Relaxed structures from a DFT study of the Si adatom on Si/Zr-terminated C49 ZrSi2(001)

They can include metastable forms and reference structures, such as a clean host or a free molecule. Learned potentials proposed many of the starting structures, and made any amorphous part.

The clean face (12 Si and 6 Zr atoms), relaxed in r2SCAN with the first 9 atoms held:
18
Lattice="3.6878 0 0 1.8439 7.4329 0 0 0 24" pbc="T T F"
Zr 3.688 1.574 6.5
Si 1.844 3.713 6.5
Si 3.688 6.665 6.5
Si 1.844 0.768 8.333
Si 3.688 3.72 8.333
Zr 1.844 5.859 8.333
Zr 3.688 1.574 10.166
Si 1.844 3.713 10.166
Si 3.688 6.665 10.166
Si 1.844 0.765 12.022
Si 3.688 3.704 11.993
Zr 1.844 5.865 12.003
Si 3.688 6.665 13.838
Zr 3.688 1.517 13.913
Si 1.844 3.706 13.906
Si 3.688 3.775 15.554
Zr 1.844 5.882 15.603
Si 1.844 0.51 15.809

A slab (60 Si and 30 Zr atoms), relaxed in r2SCAN with the first 45 atoms held:
90
Lattice="9.2195 7.4329 0 -9.2195 7.4329 0 0 0 24" pbc="T T F"
Zr 0 1.574 6.5
Si -1.844 3.713 6.5
Si 1.844 3.713 6.5
Si -7.376 6.665 6.5
Si -3.688 6.665 6.5
Si 0 6.665 6.5
Si 3.688 6.665 6.5
Si 7.376 6.665 6.5
Zr -5.532 9.007 6.5
Zr -1.844 9.007 6.5
Zr 1.844 9.007 6.5
Zr 5.532 9.007 6.5
Si -3.688 11.146 6.5
Si 0 11.146 6.5
Si 3.688 11.146 6.5
Si -3.688 3.72 8.333
Si 0 3.72 8.333
Si 3.688 3.72 8.333
Zr -5.532 5.859 8.333
Zr -1.844 5.859 8.333
Zr 1.844 5.859 8.333
Zr 5.532 5.859 8.333
Si -7.376 8.201 8.333
Si -3.688 8.201 8.333
Si 0 8.201 8.333
Si 3.688 8.201 8.333
Si 7.376 8.201 8.333
Si -1.844 11.153 8.333
Si 1.844 11.153 8.333
Zr 0 13.291 8.333
Zr 0 1.574 10.166
Si -1.844 3.713 10.166
Si 1.844 3.713 10.166
Si -7.376 6.665 10.166
Si -3.688 6.665 10.166
Si 0 6.665 10.166
Si 3.688 6.665 10.166
Si 7.376 6.665 10.166
Zr -5.532 9.007 10.166
Zr -1.844 9.007 10.166
Zr 1.844 9.007 10.166
Zr 5.532 9.007 10.166
Si -3.688 11.146 10.166
Si 0 11.146 10.166
Si 3.688 11.146 10.166
Si -3.688 3.703 11.989
Si 0 3.703 11.989
Si 3.688 3.703 11.989
Zr -5.532 5.867 12.001
Zr -1.844 5.867 12.001
Zr 1.844 5.867 12.001
Zr 5.532 5.867 12.001
Si -7.376 8.199 12.022
Si -3.688 8.199 12.022
Si 0 8.199 12.022
Si 3.688 8.198 12.022
Si 7.376 8.198 12.022
Si -1.844 11.136 11.989
Si 1.844 11.136 11.989
Zr 0 13.299 12.001
Si -7.376 6.663 13.837
Si -3.688 6.663 13.837
Si 0 6.663 13.837
Si 3.688 6.663 13.837
Si 7.376 6.663 13.837
Zr 0 1.515 13.914
Si -1.844 3.706 13.906
Si 1.844 3.706 13.906
Zr -5.532 8.948 13.914
Zr -1.844 8.948 13.914
Zr 1.844 8.948 13.914
Zr 5.532 8.948 13.914
Si -3.688 11.139 13.906
Si 0 11.139 13.906
Si 3.688 11.139 13.906
Si -3.688 3.772 15.554
Si 0 3.772 15.554
Si 3.688 3.772 15.554
Zr -5.532 5.882 15.602
Zr -1.844 5.882 15.602
Zr 1.844 5.882 15.602
Zr 5.532 5.882 15.602
Si -1.844 11.205 15.554
Si 1.844 11.205 15.554
Zr 0 13.315 15.602
Si -7.376 7.943 15.807
Si -3.688 7.943 15.807
Si 0 7.943 15.807
Si 3.688 7.943 15.807
Si 7.376 7.942 15.807

A slab (61 Si and 30 Zr atoms), relaxed in r2SCAN with the first 45 atoms held:
91
Lattice="9.2195 7.4329 0 -9.2195 7.4329 0 0 0 24" pbc="T T F"
Zr 0 1.574 6.5
Si -1.844 3.713 6.5
Si 1.844 3.713 6.5
Si -7.376 6.665 6.5
Si -3.688 6.665 6.5
Si 0 6.665 6.5
Si 3.688 6.665 6.5
Si 7.376 6.665 6.5
Zr -5.532 9.007 6.5
Zr -1.844 9.007 6.5
Zr 1.844 9.007 6.5
Zr 5.532 9.007 6.5
Si -3.688 11.146 6.5
Si 0 11.146 6.5
Si 3.688 11.146 6.5
Si -3.688 3.72 8.333
Si 0 3.72 8.333
Si 3.688 3.72 8.333
Zr -5.532 5.859 8.333
Zr -1.844 5.859 8.333
Zr 1.844 5.859 8.333
Zr 5.532 5.859 8.333
Si -7.376 8.201 8.333
Si -3.688 8.201 8.333
Si 0 8.201 8.333
Si 3.688 8.201 8.333
Si 7.376 8.201 8.333
Si -1.844 11.153 8.333
Si 1.844 11.153 8.333
Zr 0 13.291 8.333
Zr 0 1.574 10.166
Si -1.844 3.713 10.166
Si 1.844 3.713 10.166
Si -7.376 6.665 10.166
Si -3.688 6.665 10.166
Si 0 6.665 10.166
Si 3.688 6.665 10.166
Si 7.376 6.665 10.166
Zr -5.532 9.007 10.166
Zr -1.844 9.007 10.166
Zr 1.844 9.007 10.166
Zr 5.532 9.007 10.166
Si -3.688 11.146 10.166
Si 0 11.146 10.166
Si 3.688 11.146 10.166
Si -3.692 3.71 11.991
Si -0.006 3.702 11.987
Si 3.688 3.71 11.97
Zr -5.532 5.871 11.994
Zr -1.846 5.872 12.007
Zr 1.847 5.859 12.013
Zr 5.529 5.859 12.013
Si -7.388 8.19 12.012
Si -3.675 8.19 12.012
Si 0.003 8.199 12.019
Si 3.688 8.205 12.018
Si 7.373 8.199 12.019
Si -1.838 11.135 11.987
Si 1.848 11.143 11.991
Zr 0.002 13.304 12.007
Si -7.354 6.676 13.847
Si -3.709 6.676 13.847
Si -0.007 6.674 13.834
Si 3.688 6.694 13.837
Si 7.383 6.673 13.834
Zr -5.532 8.96 13.834
Zr -0.002 1.528 13.916
Si -1.845 3.708 13.907
Si 1.839 3.699 13.897
Zr -1.842 8.96 13.917
Zr 1.848 8.956 13.915
Zr 5.527 8.956 13.915
Si -3.683 11.132 13.898
Si 0.002 11.141 13.907
Si 3.688 11.146 13.899
Si -3.698 3.779 15.553
Si -0.001 3.767 15.554
Si 3.688 3.774 15.568
Zr -5.532 5.869 15.607
Zr -1.849 5.889 15.591
Zr 1.831 5.893 15.595
Zr 5.545 5.893 15.595
Si -1.843 11.2 15.554
Si 1.854 11.211 15.553
Zr 0.005 13.322 15.591
Si 3.688 7.946 15.816
Si 0.002 7.955 15.801
Si 7.374 7.955 15.801
Si -7.433 7.983 15.862
Si -3.63 7.983 15.863
Si -5.532 9.099 16.755

A slab (61 Si and 30 Zr atoms), relaxed in r2SCAN with the first 45 atoms held:
91
Lattice="9.2195 7.4329 0 -9.2195 7.4329 0 0 0 24" pbc="T T F"
Zr 0 1.574 6.5
Si -1.844 3.713 6.5
Si 1.844 3.713 6.5
Si -7.376 6.665 6.5
Si -3.688 6.665 6.5
Si 0 6.665 6.5
Si 3.688 6.665 6.5
Si 7.376 6.665 6.5
Zr -5.532 9.007 6.5
Zr -1.844 9.007 6.5
Zr 1.844 9.007 6.5
Zr 5.532 9.007 6.5
Si -3.688 11.146 6.5
Si 0 11.146 6.5
Si 3.688 11.146 6.5
Si -3.688 3.72 8.333
Si 0 3.72 8.333
Si 3.688 3.72 8.333
Zr -5.532 5.859 8.333
Zr -1.844 5.859 8.333
Zr 1.844 5.859 8.333
Zr 5.532 5.859 8.333
Si -7.376 8.201 8.333
Si -3.688 8.201 8.333
Si 0 8.201 8.333
Si 3.688 8.201 8.333
Si 7.376 8.201 8.333
Si -1.844 11.153 8.333
Si 1.844 11.153 8.333
Zr 0 13.291 8.333
Zr 0 1.574 10.166
Si -1.844 3.713 10.166
Si 1.844 3.713 10.166
Si -7.376 6.665 10.166
Si -3.688 6.665 10.166
Si 0 6.665 10.166
Si 3.688 6.665 10.166
Si 7.376 6.665 10.166
Zr -5.532 9.007 10.166
Zr -1.844 9.007 10.166
Zr 1.844 9.007 10.166
Zr 5.532 9.007 10.166
Si -3.688 11.146 10.166
Si 0 11.146 10.166
Si 3.688 11.146 10.166
Si -3.698 3.703 11.983
Si -0.011 3.698 11.984
Si 3.698 3.698 11.984
Zr -5.531 5.867 12.004
Zr -1.84 5.858 12.01
Zr 1.844 5.875 12.001
Zr 5.528 5.858 12.01
Si -7.376 8.193 12.034
Si -3.692 8.209 12.014
Si 0.002 8.211 12.013
Si 3.686 8.21 12.013
Si 7.379 8.209 12.014
Si -1.834 11.136 11.983
Si 1.844 11.142 11.997
Zr 0 13.3 12.005
Si -1.875 3.689 13.838
Si 1.844 3.761 13.793
Si -3.701 6.69 13.827
Si 0.004 6.696 13.829
Si 3.684 6.696 13.829
Si 7.389 6.69 13.827
Si -3.656 11.122 13.838
Zr 0.009 1.529 13.927
Si -7.376 6.65 13.86
Zr -1.846 8.945 13.912
Zr 5.534 8.945 13.912
Zr -5.541 8.962 13.926
Zr 1.844 8.953 13.907
Si 0.001 11.126 13.9
Si 3.687 11.126 13.9
Si -3.665 3.743 15.555
Si -0.131 3.827 15.589
Si 3.819 3.827 15.589
Zr -5.505 5.844 15.594
Zr -1.862 5.9 15.578
Zr 1.844 5.857 15.599
Zr 5.55 5.899 15.578
Si -1.867 11.176 15.554
Si 1.844 11.192 15.559
Zr -0.027 13.277 15.594
Si 0.007 7.944 15.809
Si 3.681 7.944 15.809
Si -3.704 7.955 15.812
Si 7.392 7.955 15.812
Si -7.376 7.787 15.969
Si 1.844 2.659 16.068

A slab (61 Si and 30 Zr atoms), relaxed in r2SCAN with the first 45 atoms held:
91
Lattice="9.2195 7.4329 0 -9.2195 7.4329 0 0 0 24" pbc="T T F"
Zr 0 1.574 6.5
Si -1.844 3.713 6.5
Si 1.844 3.713 6.5
Si -7.376 6.665 6.5
Si -3.688 6.665 6.5
Si 0 6.665 6.5
Si 3.688 6.665 6.5
Si 7.376 6.665 6.5
Zr -5.532 9.007 6.5
Zr -1.844 9.007 6.5
Zr 1.844 9.007 6.5
Zr 5.532 9.007 6.5
Si -3.688 11.146 6.5
Si 0 11.146 6.5
Si 3.688 11.146 6.5
Si -3.688 3.72 8.333
Si 0 3.72 8.333
Si 3.688 3.72 8.333
Zr -5.532 5.859 8.333
Zr -1.844 5.859 8.333
Zr 1.844 5.859 8.333
Zr 5.532 5.859 8.333
Si -7.376 8.201 8.333
Si -3.688 8.201 8.333
Si 0 8.201 8.333
Si 3.688 8.201 8.333
Si 7.376 8.201 8.333
Si -1.844 11.153 8.333
Si 1.844 11.153 8.333
Zr 0 13.291 8.333
Zr 0 1.574 10.166
Si -1.844 3.713 10.166
Si 1.844 3.713 10.166
Si -7.376 6.665 10.166
Si -3.688 6.665 10.166
Si 0 6.665 10.166
Si 3.688 6.665 10.166
Si 7.376 6.665 10.166
Zr -5.532 9.007 10.166
Zr -1.844 9.007 10.166
Zr 1.844 9.007 10.166
Zr 5.532 9.007 10.166
Si -3.688 11.146 10.166
Si 0 11.146 10.166
Si 3.688 11.146 10.166
Si -3.678 3.703 11.983
Si 0 3.709 11.997
Si 3.678 3.703 11.983
Zr -5.536 5.858 12.01
Zr -1.844 5.867 12.004
Zr 1.844 5.867 12.004
Zr 5.536 5.858 12.01
Si -7.378 8.21 12.013
Si -3.684 8.209 12.014
Si 0 8.193 12.033
Si 3.684 8.209 12.014
Si 7.378 8.21 12.013
Si -1.855 11.131 11.984
Si 1.855 11.131 11.984
Zr 0 13.308 12.001
Si -7.38 6.696 13.829
Si -3.674 6.689 13.827
Si 3.674 6.689 13.826
Si 7.38 6.696 13.829
Si -3.719 11.122 13.838
Si 3.719 11.122 13.838
Si 0 11.193 13.792
Zr 0 1.52 13.908
Si -1.843 3.693 13.9
Si 1.843 3.693 13.9
Si 0 6.649 13.86
Zr -5.529 8.945 13.912
Zr 5.529 8.945 13.912
Zr -1.835 8.962 13.926
Zr 1.835 8.962 13.926
Si -3.711 3.743 15.554
Si 3.711 3.743 15.555
Si 0 3.759 15.56
Zr -1.871 5.845 15.593
Zr 1.871 5.845 15.593
Zr -5.513 5.899 15.578
Zr 5.513 5.899 15.578
Si -1.976 11.26 15.589
Si 1.976 11.259 15.589
Zr 0 13.288 15.599
Si -7.383 7.944 15.809
Si 7.383 7.943 15.809
Si -3.672 7.955 15.812
Si 3.672 7.955 15.811
Si 0 7.787 15.968
Si 0 10.093 16.068

A slab (61 Si and 30 Zr atoms), relaxed in r2SCAN with the first 45 atoms held:
91
Lattice="9.2195 7.4329 0 -9.2195 7.4329 0 0 0 24" pbc="T T F"
Zr 0 1.574 6.5
Si -1.844 3.713 6.5
Si 1.844 3.713 6.5
Si -7.376 6.665 6.5
Si -3.688 6.665 6.5
Si 0 6.665 6.5
Si 3.688 6.665 6.5
Si 7.376 6.665 6.5
Zr -5.532 9.007 6.5
Zr -1.844 9.007 6.5
Zr 1.844 9.007 6.5
Zr 5.532 9.007 6.5
Si -3.688 11.146 6.5
Si 0 11.146 6.5
Si 3.688 11.146 6.5
Si -3.688 3.72 8.333
Si 0 3.72 8.333
Si 3.688 3.72 8.333
Zr -5.532 5.859 8.333
Zr -1.844 5.859 8.333
Zr 1.844 5.859 8.333
Zr 5.532 5.859 8.333
Si -7.376 8.201 8.333
Si -3.688 8.201 8.333
Si 0 8.201 8.333
Si 3.688 8.201 8.333
Si 7.376 8.201 8.333
Si -1.844 11.153 8.333
Si 1.844 11.153 8.333
Zr 0 13.291 8.333
Zr 0 1.574 10.166
Si -1.844 3.713 10.166
Si 1.844 3.713 10.166
Si -7.376 6.665 10.166
Si -3.688 6.665 10.166
Si 0 6.665 10.166
Si 3.688 6.665 10.166
Si 7.376 6.665 10.166
Zr -5.532 9.007 10.166
Zr -1.844 9.007 10.166
Zr 1.844 9.007 10.166
Zr 5.532 9.007 10.166
Si -3.688 11.146 10.166
Si 0 11.146 10.166
Si 3.688 11.146 10.166
Si -3.684 3.692 11.991
Si -0.004 3.692 11.991
Si 3.69 3.708 11.984
Zr -5.518 5.866 11.992
Zr -1.844 5.857 12.001
Zr 1.83 5.866 11.992
Zr 5.521 5.87 11.995
Si -7.372 8.217 12.014
Si -3.674 8.206 12.019
Si -0.014 8.206 12.019
Si 3.684 8.217 12.014
Si 7.376 8.178 12.047
Si -1.844 11.143 12.001
Si 1.842 11.141 11.984
Zr 0.01 13.304 11.995
Si 7.376 6.611 13.848
Si -7.329 6.695 13.816
Si -3.672 6.677 13.829
Si -0.016 6.677 13.829
Si 3.641 6.695 13.816
Zr 0.003 1.489 13.948
Si -1.844 3.687 13.923
Si 1.817 3.701 13.885
Zr 5.529 8.922 13.947
Zr -5.512 8.956 13.898
Zr -1.844 8.985 13.949
Zr 1.824 8.956 13.898
Si 3.715 11.134 13.885
Si -3.707 11.154 13.911
Si 0.019 11.155 13.911
Si 3.627 3.752 15.536
Si 1.904 11.185 15.536
Si -3.687 3.762 15.557
Si -0.001 3.762 15.557
Zr -5.498 5.877 15.588
Zr -1.844 5.875 15.598
Zr 1.811 5.877 15.588
Zr 5.386 5.877 15.599
Si -1.844 11.262 15.624
Zr 0.145 13.31 15.599
Si -3.681 7.943 15.807
Si -0.007 7.943 15.807
Si -7.303 7.972 15.794
Si 3.616 7.972 15.794
Si 7.376 7.824 15.876
Si -1.844 13.07 17.373

A slab (61 Si and 30 Zr atoms), relaxed in r2SCAN with the first 45 atoms held:
91
Lattice="9.2195 7.4329 0 -9.2195 7.4329 0 0 0 24" pbc="T T F"
Zr 0 1.574 6.5
Si -1.844 3.713 6.5
Si 1.844 3.713 6.5
Si -7.376 6.665 6.5
Si -3.688 6.665 6.5
Si 0 6.665 6.5
Si 3.688 6.665 6.5
Si 7.376 6.665 6.5
Zr -5.532 9.007 6.5
Zr -1.844 9.007 6.5
Zr 1.844 9.007 6.5
Zr 5.532 9.007 6.5
Si -3.688 11.146 6.5
Si 0 11.146 6.5
Si 3.688 11.146 6.5
Si -3.688 3.72 8.333
Si 0 3.72 8.333
Si 3.688 3.72 8.333
Zr -5.532 5.859 8.333
Zr -1.844 5.859 8.333
Zr 1.844 5.859 8.333
Zr 5.532 5.859 8.333
Si -7.376 8.201 8.333
Si -3.688 8.201 8.333
Si 0 8.201 8.333
Si 3.688 8.201 8.333
Si 7.376 8.201 8.333
Si -1.844 11.153 8.333
Si 1.844 11.153 8.333
Zr 0 13.291 8.333
Zr 0 1.574 10.166
Si -1.844 3.713 10.166
Si 1.844 3.713 10.166
Si -7.376 6.665 10.166
Si -3.688 6.665 10.166
Si 0 6.665 10.166
Si 3.688 6.665 10.166
Si 7.376 6.665 10.166
Zr -5.532 9.007 10.166
Zr -1.844 9.007 10.166
Zr 1.844 9.007 10.166
Zr 5.532 9.007 10.166
Si -3.688 11.146 10.166
Si 0 11.146 10.166
Si 3.688 11.146 10.166
Si -3.722 3.696 11.984
Si 0 3.705 11.994
Si 3.722 3.696 11.984
Zr -5.532 5.866 12.008
Zr -1.842 5.865 12.009
Zr 1.842 5.865 12.008
Zr 5.532 5.866 12.008
Si -7.357 8.213 12.007
Si -3.677 8.21 12.016
Si 0 8.171 12.04
Si 3.677 8.211 12.016
Si 7.358 8.213 12.007
Si -1.833 11.137 12
Si 1.833 11.137 12
Zr 0 13.314 12.006
Si -1.902 3.729 13.737
Si 1.902 3.729 13.736
Zr 0 1.526 13.833
Si -3.698 6.687 13.827
Si 3.698 6.687 13.827
Si 0 6.609 13.866
Si -7.386 6.723 13.856
Si 7.386 6.722 13.856
Zr -1.826 8.941 13.932
Zr 1.826 8.941 13.932
Zr -5.508 8.959 13.918
Zr 5.508 8.958 13.918
Si -3.635 11.133 13.872
Si 0 11.142 13.917
Si 3.636 11.134 13.871
Si -3.762 3.765 15.557
Si 3.762 3.766 15.558
Zr -1.916 5.82 15.603
Zr 1.917 5.82 15.602
Zr -5.548 5.89 15.588
Zr 5.548 5.89 15.587
Si -1.848 11.2 15.572
Si 1.849 11.2 15.572
Zr 0 13.317 15.594
Si 0 7.827 15.85
Si -3.674 7.925 15.817
Si 3.674 7.925 15.817
Si -1.289 2.96 15.919
Si 1.293 2.959 15.918
Si -7.416 7.985 15.902
Si 7.416 7.986 15.901

A slab (61 Si and 30 Zr atoms), relaxed in r2SCAN with the first 45 atoms held:
91
Lattice="9.2195 7.4329 0 -9.2195 7.4329 0 0 0 24" pbc="T T F"
Zr 0 1.574 6.5
Si -1.844 3.713 6.5
Si 1.844 3.713 6.5
Si -7.376 6.665 6.5
Si -3.688 6.665 6.5
Si 0 6.665 6.5
Si 3.688 6.665 6.5
Si 7.376 6.665 6.5
Zr -5.532 9.007 6.5
Zr -1.844 9.007 6.5
Zr 1.844 9.007 6.5
Zr 5.532 9.007 6.5
Si -3.688 11.146 6.5
Si 0 11.146 6.5
Si 3.688 11.146 6.5
Si -3.688 3.72 8.333
Si 0 3.72 8.333
Si 3.688 3.72 8.333
Zr -5.532 5.859 8.333
Zr -1.844 5.859 8.333
Zr 1.844 5.859 8.333
Zr 5.532 5.859 8.333
Si -7.376 8.201 8.333
Si -3.688 8.201 8.333
Si 0 8.201 8.333
Si 3.688 8.201 8.333
Si 7.376 8.201 8.333
Si -1.844 11.153 8.333
Si 1.844 11.153 8.333
Zr 0 13.291 8.333
Zr 0 1.574 10.166
Si -1.844 3.713 10.166
Si 1.844 3.713 10.166
Si -7.376 6.665 10.166
Si -3.688 6.665 10.166
Si 0 6.665 10.166
Si 3.688 6.665 10.166
Si 7.376 6.665 10.166
Zr -5.532 9.007 10.166
Zr -1.844 9.007 10.166
Zr 1.844 9.007 10.166
Zr 5.532 9.007 10.166
Si -3.688 11.146 10.166
Si 0 11.146 10.166
Si 3.688 11.146 10.166
Si -3.656 3.695 11.995
Si 0.017 3.702 11.996
Si 3.671 3.702 11.996
Zr -5.529 5.869 12.011
Zr -1.841 5.864 12.008
Zr 1.844 5.882 12.008
Zr 5.529 5.864 12.008
Si -7.376 8.176 12.036
Si -3.694 8.215 12.015
Si -0.013 8.219 12.011
Si 3.701 8.219 12.011
Si 7.381 8.214 12.015
Si -1.876 11.128 11.994
Si 1.844 11.133 11.997
Zr -0.003 13.302 12.011
Si -0.046 11.164 13.694
Si 3.734 11.164 13.694
Si -3.667 6.693 13.826
Si 0.011 6.715 13.846
Si 3.677 6.716 13.847
Si 7.355 6.693 13.826
Zr 0.015 1.503 13.927
Si -1.792 3.696 13.854
Si 1.844 3.698 13.912
Si -7.376 6.61 13.858
Zr -5.547 8.936 13.927
Zr -1.861 8.957 13.937
Zr 1.844 8.974 13.851
Zr 5.548 8.957 13.937
Si -3.74 11.129 13.854
Si -3.514 3.776 15.615
Si -0.011 3.751 15.573
Si 3.699 3.751 15.573
Zr -5.447 5.817 15.585
Zr -1.82 5.881 15.59
Zr 1.844 5.867 15.582
Zr 5.508 5.881 15.59
Si -2.017 11.209 15.614
Zr -0.085 13.25 15.585
Si -3.701 7.921 15.821
Si 7.389 7.921 15.821
Si -7.376 7.806 15.85
Si 0.05 7.946 15.904
Si 3.638 7.946 15.904
Si 0.228 10.345 15.896
Si 3.46 10.346 15.896

A slab (61 Si and 30 Zr atoms), relaxed in r2SCAN with the first 45 atoms held:
91
Lattice="9.2195 7.4329 0 -9.2195 7.4329 0 0 0 24" pbc="T T F"
Zr 0 1.574 6.5
Si -1.844 3.713 6.5
Si 1.844 3.713 6.5
Si -7.376 6.665 6.5
Si -3.688 6.665 6.5
Si 0 6.665 6.5
Si 3.688 6.665 6.5
Si 7.376 6.665 6.5
Zr -5.532 9.007 6.5
Zr -1.844 9.007 6.5
Zr 1.844 9.007 6.5
Zr 5.532 9.007 6.5
Si -3.688 11.146 6.5
Si 0 11.146 6.5
Si 3.688 11.146 6.5
Si -3.688 3.72 8.333
Si 0 3.72 8.333
Si 3.688 3.72 8.333
Zr -5.532 5.859 8.333
Zr -1.844 5.859 8.333
Zr 1.844 5.859 8.333
Zr 5.532 5.859 8.333
Si -7.376 8.201 8.333
Si -3.688 8.201 8.333
Si 0 8.201 8.333
Si 3.688 8.201 8.333
Si 7.376 8.201 8.333
Si -1.844 11.153 8.333
Si 1.844 11.153 8.333
Zr 0 13.291 8.333
Zr 0 1.574 10.166
Si -1.844 3.713 10.166
Si 1.844 3.713 10.166
Si -7.376 6.665 10.166
Si -3.688 6.665 10.166
Si 0 6.665 10.166
Si 3.688 6.665 10.166
Si 7.376 6.665 10.166
Zr -5.532 9.007 10.166
Zr -1.844 9.007 10.166
Zr 1.844 9.007 10.166
Zr 5.532 9.007 10.166
Si -3.688 11.146 10.166
Si 0 11.146 10.166
Si 3.688 11.146 10.166
Si -3.699 3.704 12
Si -0.034 3.696 11.984
Si 3.688 3.705 11.994
Zr -5.532 5.881 12.006
Zr -1.845 5.866 12.009
Zr 1.846 5.865 12.009
Zr 5.53 5.865 12.009
Si -7.394 8.212 12.007
Si -3.67 8.213 12.007
Si 0.011 8.211 12.016
Si 3.688 8.172 12.04
Si 7.365 8.211 12.016
Si -1.81 11.129 11.984
Si 1.855 11.137 12
Zr 0.001 13.299 12.008
Si 1.785 3.729 13.735
Si -3.63 11.162 13.736
Si -0.01 6.688 13.827
Si 7.386 6.687 13.827
Zr -5.532 8.959 13.833
Zr -0.023 1.526 13.918
Si -1.896 3.701 13.871
Si 3.688 6.609 13.866
Si -7.365 6.722 13.856
Si -3.698 6.724 13.856
Zr 1.862 8.941 13.932
Zr 5.514 8.941 13.932
Zr -1.82 8.959 13.918
Si 0.052 11.133 13.872
Si 3.688 11.142 13.917
Si -3.682 3.767 15.572
Si -0.075 3.765 15.559
Zr 1.771 5.82 15.602
Zr 5.604 5.819 15.602
Zr -5.532 5.884 15.594
Zr -1.86 5.89 15.588
Si -1.77 11.198 15.558
Si 1.839 11.2 15.573
Zr 0.016 13.322 15.588
Si 3.688 7.827 15.85
Si 0.014 7.926 15.817
Si 7.362 7.925 15.818
Si 2.393 2.96 15.918
Si -7.336 7.985 15.901
Si -3.729 7.986 15.902
Si -4.244 10.394 15.92

A slab (61 Si and 30 Zr atoms), relaxed in r2SCAN with the first 45 atoms held:
91
Lattice="9.2195 7.4329 0 -9.2195 7.4329 0 0 0 24" pbc="T T F"
Zr 0 1.574 6.5
Si -1.844 3.713 6.5
Si 1.844 3.713 6.5
Si -7.376 6.665 6.5
Si -3.688 6.665 6.5
Si 0 6.665 6.5
Si 3.688 6.665 6.5
Si 7.376 6.665 6.5
Zr -5.532 9.007 6.5
Zr -1.844 9.007 6.5
Zr 1.844 9.007 6.5
Zr 5.532 9.007 6.5
Si -3.688 11.146 6.5
Si 0 11.146 6.5
Si 3.688 11.146 6.5
Si -3.688 3.72 8.333
Si 0 3.72 8.333
Si 3.688 3.72 8.333
Zr -5.532 5.859 8.333
Zr -1.844 5.859 8.333
Zr 1.844 5.859 8.333
Zr 5.532 5.859 8.333
Si -7.376 8.201 8.333
Si -3.688 8.201 8.333
Si 0 8.201 8.333
Si 3.688 8.201 8.333
Si 7.376 8.201 8.333
Si -1.844 11.153 8.333
Si 1.844 11.153 8.333
Zr 0 13.291 8.333
Zr 0 1.574 10.166
Si -1.844 3.713 10.166
Si 1.844 3.713 10.166
Si -7.376 6.665 10.166
Si -3.688 6.665 10.166
Si 0 6.665 10.166
Si 3.688 6.665 10.166
Si 7.376 6.665 10.166
Zr -5.532 9.007 10.166
Zr -1.844 9.007 10.166
Zr 1.844 9.007 10.166
Zr 5.532 9.007 10.166
Si -3.688 11.146 10.166
Si 0 11.146 10.166
Si 3.688 11.146 10.166
Si -3.677 3.698 11.984
Si 0.01 3.703 11.983
Si 3.688 3.709 11.997
Zr -5.532 5.875 12.002
Zr -1.848 5.858 12.01
Zr 1.844 5.867 12.005
Zr 5.532 5.867 12.005
Si -7.373 8.21 12.013
Si -3.69 8.21 12.013
Si 0.004 8.209 12.014
Si 3.688 8.193 12.033
Si 7.372 8.209 12.014
Si -1.853 11.136 11.983
Si 1.833 11.131 11.984
Zr 0.004 13.291 12.01
Si -1.812 3.689 13.838
Si -7.371 6.696 13.829
Si -3.692 6.696 13.829
Si 0.013 6.689 13.827
Si 7.362 6.689 13.827
Si -0.032 11.122 13.838
Si 3.688 11.193 13.792
Zr -0.002 1.512 13.912
Si 1.845 3.693 13.9
Si 3.688 6.649 13.86
Zr -1.841 8.945 13.912
Zr -5.532 8.953 13.908
Zr 1.853 8.962 13.926
Zr 5.523 8.962 13.926
Si -3.689 11.126 13.9
Si -0.023 3.743 15.554
Si -3.556 3.827 15.589
Si 3.688 3.759 15.56
Zr 1.817 5.845 15.593
Zr 5.559 5.845 15.593
Zr -5.532 5.856 15.599
Zr -1.825 5.899 15.578
Si -1.82 11.176 15.554
Si 1.712 11.26 15.589
Zr -0.018 13.332 15.578
Si -7.368 7.944 15.809
Si -3.695 7.944 15.809
Si 0.016 7.955 15.812
Si 7.36 7.955 15.812
Si 3.688 7.787 15.969
Si 3.688 10.092 16.068
